Relaxed structures from a DFT study of Ti substituting for Si at the coincidence interface of C54 TiSi2(001) with Ti-terminated TiN(111)

They can include metastable forms and reference structures, such as a clean host or a free molecule. Learned potentials proposed many of the starting structures, and made any amorphous part.

A slab (N57Si84Ti118, net moment 9.8 μB), relaxed in r2SCAN with the first 59 atoms held:
259
Lattice="11.873 4.1324 0 2.3153 12.3972 0 0 0 33.44" pbc="T T F"
N 5.993 2.881 12.629
N 10.833 10.036 12.637
N 9.554 12.662 12.638
N 11.152 15.067 12.637
N 1.489 0.721 12.671
N 3.136 3.07 12.661
N 10.489 5.062 12.72
N 7.623 5.269 12.656
N 4.684 5.479 12.679
N 1.853 5.725 12.714
N 12.097 7.457 12.729
N 9.222 7.666 12.7
N 6.315 7.886 12.724
N 3.45 8.088 12.681
N 7.937 10.29 12.687
N 5.061 10.464 12.736
N 2.166 10.709 12.698
N 12.441 12.46 12.67
N 6.671 12.865 12.661
Ti 6.109 4.567 13.722
Ti 10.93 11.698 13.731
Ti 4.564 2.109 13.843
Ti 7.717 6.919 13.849
Ti 9.324 9.356 13.83
Ti 5.141 12.143 13.834
Ti 1.655 2.391 13.873
Ti 8.968 4.285 13.901
Ti 3.227 4.673 13.916
Ti 4.81 7.104 13.888
Ti 1.941 7.447 13.91
Ti 12.232 9.164 13.885
Ti 3.497 9.743 13.884
Ti 8.077 11.992 13.892
Ti 2.341 12.381 13.874
Ti 12.467 14.15 13.855
Ti 9.672 14.332 13.866
Ti 10.572 6.721 13.986
Ti 6.492 9.552 13.988
Si 6.182 6.657 16.047
Si 10.833 9.557 16.049
Si 13.532 13.508 16.039
Si 8.488 13.602 16.032
Si 1.203 1.204 16.094
Si 3.486 2.709 16.054
Si 8.522 5.519 16.061
Si 8.543 10.79 16.062
Si 3.856 11.013 16.078
Si 10.798 15.091 16.07
Ti 6.071 3.892 16.218
Si 3.765 5.577 16.19
Si 1.316 6.602 16.196
Ti 10.915 12.4 16.217
Ti 1.279 3.96 16.28
Ti 10.782 3.991 16.3
Ti 3.899 8.213 16.301
Ti 8.494 8.15 16.286
Ti 6.212 12.269 16.264
Si 6.184 9.599 16.443
Si 10.831 6.714 16.457
Ti 4.488 2.155 6.504
Ti 1.608 2.373 6.511
Ti 8.991 4.333 6.507
Ti 6.106 4.551 6.503
Ti 3.222 4.767 6.507
Ti 10.603 6.722 6.513
Ti 7.722 6.941 6.51
Ti 4.84 7.161 6.512
Ti 1.958 7.377 6.51
Ti 12.215 9.114 6.511
Ti 9.335 9.328 6.511
Ti 6.455 9.548 6.514
Ti 3.575 9.77 6.515
Ti 10.95 11.723 6.502
Ti 8.069 11.939 6.505
Ti 5.189 12.158 6.512
Ti 2.312 12.38 6.511
Ti 12.569 14.12 6.505
Ti 9.687 14.336 6.499
N 2.988 1.429 7.669
N 7.487 3.607 7.662
N 4.602 3.824 7.663
N 1.723 4.041 7.671
N 11.983 5.781 7.675
N 9.105 5.998 7.674
N 6.219 6.217 7.67
N 3.337 6.436 7.67
N 10.717 8.386 7.674
N 7.835 8.604 7.674
N 4.955 8.823 7.676
N 2.077 9.044 7.673
N 12.332 10.782 7.669
N 9.449 10.995 7.667
N 6.569 11.213 7.671
N 3.691 11.435 7.677
N 11.066 13.393 7.662
N 8.183 13.608 7.662
N 12.685 15.787 7.67
Ti 1.488 0.704 8.904
Ti 5.984 2.88 8.884
Ti 3.102 3.097 8.897
Ti 10.485 5.057 8.91
Ti 7.602 5.276 8.893
Ti 4.717 5.49 8.892
Ti 1.841 5.707 8.904
Ti 12.099 7.447 8.909
Ti 9.216 7.665 8.908
Ti 6.334 7.882 8.91
Ti 3.455 8.1 8.91
Ti 10.832 10.054 8.895
Ti 7.947 10.27 8.903
Ti 5.069 10.488 8.909
Ti 2.19 10.711 8.903
Ti 12.447 12.45 8.89
Ti 9.564 12.664 8.885
Ti 6.682 12.879 8.895
Ti 11.183 15.062 8.893
N 4.486 2.15 10.164
N 1.604 2.374 10.188
N 8.989 4.336 10.173
N 6.1 4.553 10.16
N 3.214 4.766 10.177
N 10.604 6.72 10.19
N 7.723 6.94 10.186
N 4.831 7.161 10.185
N 1.955 7.378 10.178
N 12.216 9.111 10.184
N 9.331 9.321 10.183
N 6.448 9.542 10.194
N 3.571 9.765 10.191
N 10.947 11.72 10.165
N 8.058 11.936 10.171
N 5.184 12.152 10.183
N 12.565 14.125 10.173
N 9.678 14.332 10.156
N 14.18 16.515 10.19
Ti 7.493 3.609 11.425
Ti 4.593 3.826 11.432
Ti 6.208 6.224 11.443
Ti 12.336 10.777 11.444
Ti 9.438 10.984 11.431
Ti 11.062 13.397 11.429
Ti 8.186 13.605 11.437
Ti 2.983 1.428 11.451
Ti 1.724 4.044 11.482
Ti 11.985 5.788 11.489
Ti 9.107 5.997 11.475
Ti 3.337 6.426 11.472
Ti 10.722 8.378 11.473
Ti 7.82 8.6 11.484
Ti 4.952 8.829 11.498
Ti 2.056 9.044 11.457
Ti 6.563 11.204 11.478
Ti 3.681 11.436 11.461
Ti 12.684 15.79 11.474
Ti 4.93 1.943 18.242
Ti 12.067 14.341 18.227
Si 7.368 3.348 18.294
Si 2.592 3.354 18.342
Si 4.874 4.691 18.317
Ti 7.313 6.077 18.319
Si 2.536 8.79 18.342
Ti 9.691 10.21 18.308
Si 2.577 11.582 18.324
Si 12.116 11.6 18.304
Si 4.857 12.959 18.309
Si 9.619 12.952 18.285
Si 9.638 4.722 18.374
Ti 2.556 6.072 18.395
Ti 12.092 6.052 18.421
Si 4.994 7.455 18.413
Si 9.683 7.473 18.423
Si 7.311 8.814 18.425
Si 12.009 8.813 18.388
Ti 4.901 10.226 18.415
Si 7.352 11.562 18.367
Si 9.712 11.623 20.445
Si 12.004 12.966 20.422
Ti 9.641 14.344 20.441
Si 12.061 15.716 20.431
Si 0.175 0.515 20.503
Ti 2.572 1.942 20.486
Si 4.989 3.326 20.453
Si 2.535 4.674 20.512
Si 7.261 4.667 20.466
Ti 4.933 6.054 20.518
Ti 9.684 6.068 20.509
Si 7.334 7.447 20.515
Si 2.602 7.465 20.506
Si 12.094 7.475 20.502
Si 4.897 8.804 20.521
Si 9.658 8.842 20.498
Ti 2.558 10.196 20.487
Ti 7.301 10.217 20.525
Ti 12.068 10.229 20.48
Si 4.962 11.629 20.517
Si 7.23 12.962 20.453
Si 10.871 13.669 22.543
Si 1.368 2.64 22.622
Si 6.111 2.623 22.617
Ti 3.776 4.002 22.63
Ti 8.527 4.01 22.578
Si 1.41 5.409 22.624
Si 6.161 5.387 22.65
Si 10.931 5.4 22.582
Si 8.474 6.744 22.624
Ti 10.875 8.143 22.61
Ti 6.121 8.153 22.639
Si 8.516 9.511 22.624
Si 6.05 10.889 22.647
Si 10.816 10.882 22.559
Ti 3.706 12.265 22.631
Ti 8.474 12.275 22.585
Ti 13.212 12.273 22.591
Si 6.131 13.662 22.624
Si 13.183 15.013 22.565
Si 3.729 6.775 22.665
Si 3.767 9.516 22.67
Si 1.384 1.28 24.73
Ti 10.889 3.999 24.688
Si 8.57 5.35 24.729
Si 3.64 5.383 24.729
Si 10.87 6.739 24.722
Si 6.237 6.782 24.712
Si 10.882 9.547 24.716
Si 8.458 10.874 24.717
Ti 10.857 12.28 24.667
Si 8.508 13.639 24.737
Si 13.26 13.679 24.698
Si 10.787 15.009 24.698
Si 3.745 2.627 24.804
Ti 1.383 4.016 24.8
Ti 6.122 4.008 24.82
Si 1.305 6.792 24.762
Ti 8.489 8.14 24.784
Si 6.131 9.543 24.823
Si 3.663 10.89 24.792
Ti 6.088 12.283 24.813
Ti 3.751 8.13 24.883
Si 5.013 5.977 26.58
Si 7.442 3.269 26.832
Si 9.845 7.486 26.819
Si 11.912 8.883 26.837
Si 9.685 12.895 26.833
Si 4.731 13.138 26.85
Ti 11.981 14.32 26.836
Ti 4.978 1.787 26.875
Si 2.811 3.339 26.935
Si 9.714 4.59 26.868
Ti 2.451 6.076 26.915
Ti 7.526 6.122 26.864
Ti 12.048 6.102 26.869
Si 2.239 8.835 26.887
Ti 9.677 10.196 26.865
Ti 4.895 10.325 26.925
Si 7.444 11.47 26.85
Si 11.947 11.616 26.887
Si 2.46 11.654 26.894
Si 7.145 8.855 26.951
Si 4.235 7.963 27.652

A slab (N57Si83Ti119, net moment 9.9 μB), relaxed in r2SCAN with the first 59 atoms held:
259
Lattice="11.873 4.1324 0 2.3153 12.3972 0 0 0 33.44" pbc="T T F"
N 5.993 2.881 12.629
N 10.833 10.036 12.637
N 9.554 12.662 12.638
N 11.152 15.067 12.637
N 1.489 0.721 12.671
N 3.136 3.07 12.661
N 10.489 5.062 12.72
N 7.623 5.269 12.656
N 4.684 5.479 12.679
N 1.853 5.725 12.714
N 12.097 7.457 12.729
N 9.222 7.666 12.7
N 6.315 7.886 12.724
N 3.45 8.088 12.681
N 7.937 10.29 12.687
N 5.061 10.464 12.736
N 2.166 10.709 12.698
N 12.441 12.46 12.67
N 6.671 12.865 12.661
Ti 6.109 4.567 13.722
Ti 10.93 11.698 13.731
Ti 4.564 2.109 13.843
Ti 7.717 6.919 13.849
Ti 9.324 9.356 13.83
Ti 5.141 12.143 13.834
Ti 1.655 2.391 13.873
Ti 8.968 4.285 13.901
Ti 3.227 4.673 13.916
Ti 4.81 7.104 13.888
Ti 1.941 7.447 13.91
Ti 12.232 9.164 13.885
Ti 3.497 9.743 13.884
Ti 8.077 11.992 13.892
Ti 2.341 12.381 13.874
Ti 12.467 14.15 13.855
Ti 9.672 14.332 13.866
Ti 10.572 6.721 13.986
Ti 6.492 9.552 13.988
Si 6.182 6.657 16.047
Si 10.833 9.557 16.049
Si 13.532 13.508 16.039
Si 8.488 13.602 16.032
Si 1.203 1.204 16.094
Si 3.486 2.709 16.054
Si 8.522 5.519 16.061
Si 8.543 10.79 16.062
Si 3.856 11.013 16.078
Si 10.798 15.091 16.07
Ti 6.071 3.892 16.218
Si 3.765 5.577 16.19
Si 1.316 6.602 16.196
Ti 10.915 12.4 16.217
Ti 1.279 3.96 16.28
Ti 10.782 3.991 16.3
Ti 3.899 8.213 16.301
Ti 8.494 8.15 16.286
Ti 6.212 12.269 16.264
Si 6.184 9.599 16.443
Si 10.831 6.714 16.457
Ti 4.488 2.155 6.504
Ti 1.608 2.373 6.51
Ti 8.991 4.333 6.506
Ti 6.106 4.551 6.503
Ti 3.222 4.767 6.507
Ti 10.603 6.722 6.513
Ti 7.722 6.941 6.51
Ti 4.84 7.161 6.512
Ti 1.958 7.377 6.51
Ti 12.215 9.114 6.511
Ti 9.335 9.328 6.511
Ti 6.455 9.549 6.514
Ti 3.575 9.77 6.515
Ti 10.95 11.723 6.502
Ti 8.069 11.939 6.505
Ti 5.189 12.158 6.512
Ti 2.312 12.38 6.511
Ti 12.569 14.12 6.505
Ti 9.687 14.336 6.499
N 2.988 1.429 7.669
N 7.487 3.607 7.662
N 4.602 3.824 7.662
N 1.723 4.041 7.671
N 11.983 5.781 7.675
N 9.105 5.998 7.674
N 6.219 6.217 7.67
N 3.337 6.436 7.67
N 10.717 8.387 7.674
N 7.835 8.604 7.674
N 4.955 8.823 7.676
N 2.077 9.044 7.673
N 12.332 10.782 7.669
N 9.449 10.995 7.666
N 6.569 11.213 7.671
N 3.691 11.435 7.677
N 11.066 13.393 7.661
N 8.183 13.608 7.662
N 12.685 15.787 7.67
Ti 1.488 0.704 8.904
Ti 5.984 2.88 8.884
Ti 3.102 3.097 8.897
Ti 10.485 5.057 8.91
Ti 7.602 5.276 8.893
Ti 4.717 5.49 8.892
Ti 1.841 5.707 8.904
Ti 12.099 7.447 8.909
Ti 9.216 7.665 8.908
Ti 6.334 7.882 8.91
Ti 3.455 8.1 8.91
Ti 10.832 10.054 8.895
Ti 7.947 10.27 8.903
Ti 5.069 10.488 8.909
Ti 2.19 10.711 8.903
Ti 12.447 12.45 8.89
Ti 9.564 12.664 8.885
Ti 6.682 12.879 8.895
Ti 11.183 15.062 8.893
N 4.486 2.15 10.164
N 1.604 2.374 10.187
N 8.989 4.336 10.173
N 6.1 4.553 10.16
N 3.214 4.766 10.177
N 10.604 6.72 10.19
N 7.723 6.94 10.186
N 4.831 7.161 10.185
N 1.955 7.378 10.178
N 12.216 9.111 10.184
N 9.331 9.321 10.183
N 6.448 9.542 10.194
N 3.571 9.765 10.191
N 10.947 11.72 10.165
N 8.058 11.936 10.171
N 5.184 12.152 10.183
N 12.565 14.125 10.172
N 9.678 14.332 10.156
N 14.18 16.515 10.19
Ti 7.493 3.609 11.425
Ti 4.593 3.826 11.432
Ti 6.208 6.224 11.443
Ti 12.336 10.777 11.444
Ti 9.438 10.984 11.431
Ti 11.062 13.396 11.429
Ti 8.186 13.605 11.437
Ti 2.983 1.427 11.451
Ti 1.724 4.044 11.482
Ti 11.985 5.787 11.489
Ti 9.107 5.997 11.474
Ti 3.337 6.426 11.472
Ti 10.722 8.378 11.472
Ti 7.82 8.6 11.484
Ti 4.953 8.828 11.498
Ti 2.057 9.044 11.457
Ti 6.563 11.204 11.478
Ti 3.681 11.436 11.461
Ti 12.684 15.79 11.473
Ti 4.932 1.941 18.238
Ti 12.069 14.345 18.229
Si 7.37 3.349 18.29
Si 2.592 3.357 18.341
Si 4.872 4.691 18.314
Ti 7.31 6.077 18.314
Si 2.539 8.792 18.337
Ti 9.692 10.208 18.309
Si 2.576 11.59 18.328
Si 12.116 11.596 18.306
Si 9.621 12.945 18.287
Si 4.859 12.966 18.308
Si 9.639 4.728 18.381
Ti 2.558 6.072 18.39
Ti 12.092 6.055 18.427
Si 4.99 7.47 18.423
Si 9.687 7.472 18.432
Si 7.311 8.813 18.423
Si 12.007 8.813 18.398
Ti 4.901 10.227 18.41
Si 7.356 11.559 18.363
Si 4.996 3.321 20.445
Si 7.247 12.961 20.445
Si 12.011 12.97 20.422
Ti 9.652 14.348 20.433
Si 12.062 15.717 20.439
Si 0.171 0.521 20.522
Ti 2.574 1.946 20.483
Si 2.528 4.678 20.506
Si 7.269 4.67 20.468
Ti 4.939 6.048 20.507
Ti 9.687 6.069 20.534
Si 7.341 7.443 20.507
Si 2.603 7.473 20.496
Si 12.102 7.474 20.518
Si 4.875 8.821 20.536
Si 9.653 8.842 20.51
Ti 2.557 10.205 20.481
Ti 7.305 10.217 20.519
Ti 12.071 10.226 20.497
Si 4.946 11.647 20.489
Si 9.726 11.621 20.455
Si 10.88 13.672 22.538
Si 6.139 2.625 22.611
Ti 3.767 4.008 22.607
Ti 8.538 4.02 22.58
Si 6.182 5.372 22.64
Si 10.939 5.404 22.635
Si 3.712 6.756 22.616
Ti 6.12 8.123 22.609
Ti 10.872 8.141 22.626
Si 8.505 9.502 22.646
Si 6.057 10.935 22.608
Si 10.801 10.861 22.585
Ti 3.727 12.253 22.644
Ti 8.476 12.272 22.594
Ti 13.218 12.264 22.576
Si 6.123 13.673 22.6
Si 13.209 15.051 22.596
Si 1.369 2.597 22.662
Si 1.403 5.379 22.661
Si 8.463 6.762 22.663
Si 3.745 9.598 22.736
Si 5.979 9.633 24.602
Si 13.461 13.758 24.607
Si 3.917 2.635 24.674
Si 10.829 6.764 24.749
Si 8.417 10.87 24.743
Ti 10.922 12.298 24.672
Si 8.619 13.635 24.732
Si 10.945 14.992 24.686
Si 1.396 1.157 24.76
Ti 1.376 3.969 24.838
Ti 6.174 3.991 24.835
Ti 10.895 4.046 24.794
Si 3.728 5.377 24.79
Si 8.556 5.362 24.761
Si 1.313 6.795 24.751
Si 6.085 6.752 24.751
Ti 3.725 8.062 24.783
Si 10.871 9.524 24.752
Ti 6.206 12.349 24.773
Ti 8.411 8.157 24.866
Ti 3.664 10.981 25.767
Si 2.661 2.336 26.682
Ti 5.142 1.985 26.846
Ti 12.274 14.225 26.756
Si 7.632 3.105 26.85
Si 4.538 4.626 26.928
Si 9.552 4.661 26.945
Ti 7.261 5.943 26.851
Ti 12.039 6.027 26.854
Ti 2.488 6.302 26.881
Si 4.971 7.118 26.92
Si 11.931 8.945 26.861
Ti 9.575 10.137 26.866
Si 7.652 11.798 26.934
Si 9.819 12.914 26.916
Si 9.869 7.385 26.952
Ti 5.912 9.754 27.049
Si 11.877 11.54 26.958
Si 3.401 8.811 27.291
Si 5.419 12.392 27.323
Si 7.899 8.29 27.597
Si 13.848 16.051 27.554

A slab (N57Si84Ti118, net moment 9.9 μB), relaxed in r2SCAN with the first 59 atoms held:
259
Lattice="11.873 4.1324 0 2.3153 12.3972 0 0 0 33.44" pbc="T T F"
N 5.993 2.881 12.629
N 10.833 10.036 12.637
N 9.554 12.662 12.638
N 11.152 15.067 12.637
N 1.489 0.721 12.671
N 3.136 3.07 12.661
N 10.489 5.062 12.72
N 7.623 5.269 12.656
N 4.684 5.479 12.679
N 1.853 5.725 12.714
N 12.097 7.457 12.729
N 9.222 7.666 12.7
N 6.315 7.886 12.724
N 3.45 8.088 12.681
N 7.937 10.29 12.687
N 5.061 10.464 12.736
N 2.166 10.709 12.698
N 12.441 12.46 12.67
N 6.671 12.865 12.661
Ti 6.109 4.567 13.722
Ti 10.93 11.698 13.731
Ti 4.564 2.109 13.843
Ti 7.717 6.919 13.849
Ti 9.324 9.356 13.83
Ti 5.141 12.143 13.834
Ti 1.655 2.391 13.873
Ti 8.968 4.285 13.901
Ti 3.227 4.673 13.916
Ti 4.81 7.104 13.888
Ti 1.941 7.447 13.91
Ti 12.232 9.164 13.885
Ti 3.497 9.743 13.884
Ti 8.077 11.992 13.892
Ti 2.341 12.381 13.874
Ti 12.467 14.15 13.855
Ti 9.672 14.332 13.866
Ti 10.572 6.721 13.986
Ti 6.492 9.552 13.988
Si 6.182 6.657 16.047
Si 10.833 9.557 16.049
Si 13.532 13.508 16.039
Si 8.488 13.602 16.032
Si 1.203 1.204 16.094
Si 3.486 2.709 16.054
Si 8.522 5.519 16.061
Si 8.543 10.79 16.062
Si 3.856 11.013 16.078
Si 10.798 15.091 16.07
Ti 6.071 3.892 16.218
Si 3.765 5.577 16.19
Si 1.316 6.602 16.196
Ti 10.915 12.4 16.217
Ti 1.279 3.96 16.28
Ti 10.782 3.991 16.3
Ti 3.899 8.213 16.301
Ti 8.494 8.15 16.286
Ti 6.212 12.269 16.264
Si 6.184 9.599 16.443
Si 10.831 6.714 16.457
Ti 4.488 2.155 6.504
Ti 1.608 2.373 6.511
Ti 8.991 4.333 6.507
Ti 6.106 4.551 6.503
Ti 3.222 4.767 6.507
Ti 10.603 6.722 6.513
Ti 7.722 6.941 6.51
Ti 4.84 7.161 6.512
Ti 1.958 7.377 6.51
Ti 12.215 9.114 6.511
Ti 9.335 9.328 6.511
Ti 6.455 9.548 6.514
Ti 3.575 9.77 6.515
Ti 10.95 11.723 6.502
Ti 8.069 11.939 6.505
Ti 5.189 12.158 6.512
Ti 2.312 12.38 6.511
Ti 12.569 14.12 6.505
Ti 9.687 14.336 6.499
N 2.988 1.429 7.669
N 7.487 3.607 7.662
N 4.602 3.824 7.663
N 1.723 4.041 7.671
N 11.983 5.781 7.675
N 9.105 5.998 7.674
N 6.219 6.217 7.67
N 3.337 6.436 7.67
N 10.717 8.386 7.674
N 7.835 8.604 7.674
N 4.955 8.823 7.676
N 2.077 9.044 7.673
N 12.332 10.782 7.669
N 9.449 10.995 7.667
N 6.569 11.213 7.671
N 3.691 11.435 7.677
N 11.066 13.393 7.661
N 8.183 13.608 7.662
N 12.685 15.787 7.67
Ti 1.488 0.704 8.904
Ti 5.984 2.88 8.884
Ti 3.102 3.097 8.897
Ti 10.485 5.057 8.91
Ti 7.602 5.276 8.893
Ti 4.717 5.49 8.892
Ti 1.841 5.707 8.904
Ti 12.099 7.447 8.909
Ti 9.216 7.665 8.908
Ti 6.334 7.882 8.91
Ti 3.455 8.1 8.91
Ti 10.832 10.054 8.895
Ti 7.947 10.27 8.903
Ti 5.069 10.488 8.909
Ti 2.19 10.711 8.903
Ti 12.447 12.45 8.89
Ti 9.565 12.665 8.885
Ti 6.682 12.879 8.895
Ti 11.183 15.062 8.893
N 4.486 2.15 10.164
N 1.604 2.374 10.188
N 8.989 4.336 10.173
N 6.1 4.553 10.16
N 3.214 4.766 10.177
N 10.604 6.72 10.19
N 7.723 6.94 10.186
N 4.831 7.161 10.185
N 1.955 7.378 10.178
N 12.216 9.111 10.184
N 9.33 9.321 10.183
N 6.448 9.542 10.194
N 3.571 9.765 10.191
N 10.947 11.72 10.165
N 8.058 11.936 10.171
N 5.184 12.152 10.183
N 12.565 14.125 10.173
N 9.678 14.332 10.156
N 14.18 16.515 10.19
Ti 7.493 3.609 11.425
Ti 4.593 3.826 11.432
Ti 6.208 6.224 11.443
Ti 12.337 10.777 11.444
Ti 9.438 10.984 11.431
Ti 11.062 13.397 11.428
Ti 8.186 13.605 11.437
Ti 2.983 1.428 11.451
Ti 1.724 4.044 11.482
Ti 11.985 5.788 11.489
Ti 9.107 5.997 11.475
Ti 3.337 6.426 11.472
Ti 10.722 8.378 11.472
Ti 7.82 8.6 11.484
Ti 4.952 8.828 11.498
Ti 2.056 9.044 11.457
Ti 6.563 11.204 11.478
Ti 3.681 11.435 11.461
Ti 12.684 15.79 11.473
Ti 4.931 1.941 18.24
Ti 12.069 14.341 18.229
Si 2.59 3.349 18.344
Si 7.367 3.343 18.289
Si 4.873 4.687 18.314
Ti 7.311 6.077 18.317
Si 2.538 8.791 18.341
Ti 9.693 10.209 18.304
Si 2.578 11.586 18.328
Si 12.118 11.598 18.305
Si 9.619 12.948 18.284
Si 4.855 12.963 18.313
Si 9.64 4.723 18.372
Ti 2.558 6.07 18.394
Ti 12.089 6.053 18.427
Si 4.993 7.464 18.414
Si 9.684 7.477 18.421
Si 7.315 8.82 18.423
Si 12.008 8.811 18.394
Ti 4.903 10.231 18.418
Si 7.358 11.565 18.366
Si 4.987 3.322 20.448
Si 9.72 11.621 20.443
Si 12.011 12.966 20.424
Ti 9.646 14.339 20.435
Si 12.061 15.715 20.433
Si 0.17 0.515 20.517
Ti 2.573 1.941 20.5
Si 2.535 4.674 20.51
Si 7.267 4.663 20.458
Ti 4.934 6.052 20.505
Ti 9.687 6.068 20.504
Si 7.328 7.448 20.505
Si 2.604 7.466 20.505
Si 12.098 7.474 20.51
Si 4.897 8.809 20.528
Si 9.655 8.843 20.492
Ti 2.559 10.2 20.486
Ti 7.295 10.226 20.525
Ti 12.073 10.228 20.489
Si 4.962 11.634 20.528
Si 7.227 12.963 20.451
Si 10.877 13.661 22.547
Si 6.108 2.605 22.585
Ti 3.763 4.004 22.625
Ti 8.527 4.007 22.577
Si 1.411 5.386 22.637
Si 6.17 5.377 22.608
Si 10.924 5.416 22.597
Si 8.471 6.74 22.6
Si 3.716 6.757 22.646
Ti 6.132 8.145 22.637
Ti 10.868 8.145 22.609
Si 8.518 9.536 22.6
Si 10.822 10.888 22.568
Ti 8.475 12.28 22.578
Ti 13.222 12.276 22.588
Si 13.187 15.025 22.571
Si 1.374 2.631 22.66
Si 3.772 9.534 22.667
Si 6.052 10.896 22.68
Ti 3.707 12.257 22.653
Si 6.106 13.639 22.656
Si 1.266 1.253 24.724
Si 3.87 2.637 24.725
Ti 10.897 4.004 24.706
Si 8.566 5.372 24.727
Si 6.166 6.721 24.737
Si 1.361 6.774 24.735
Si 10.826 6.78 24.737
Ti 8.508 8.151 24.709
Si 10.918 9.543 24.718
Si 8.436 10.889 24.709
Ti 10.853 12.272 24.691
Si 8.51 13.639 24.73
Si 13.239 13.682 24.695
Si 10.816 15.004 24.696
Ti 1.402 4.016 24.827
Ti 6.152 3.996 24.77
Si 3.802 5.375 24.806
Ti 3.768 8.129 24.837
Si 6.167 9.523 24.807
Si 3.665 10.892 24.87
Ti 6.06 12.28 24.887
Si 2.501 2.05 26.581
Si 7.48 3.294 26.82
Si 11.973 8.938 26.847
Si 2.368 8.964 26.83
Ti 9.724 10.259 26.83
Si 12.099 11.598 26.813
Si 9.666 12.985 26.843
Ti 5.053 1.948 26.908
Si 9.687 4.519 26.866
Si 4.785 4.668 26.931
Ti 7.438 6.035 26.86
Ti 11.859 6.059 26.897
Ti 2.608 6.245 26.869
Si 5.19 7.258 26.881
Si 9.708 7.607 26.871
Si 7.346 8.777 26.912
Ti 4.899 10.081 26.929
Si 7.575 11.588 26.907
Ti 11.984 14.275 26.858
Si 2.443 11.629 26.988
Si 5.568 12.457 27.652
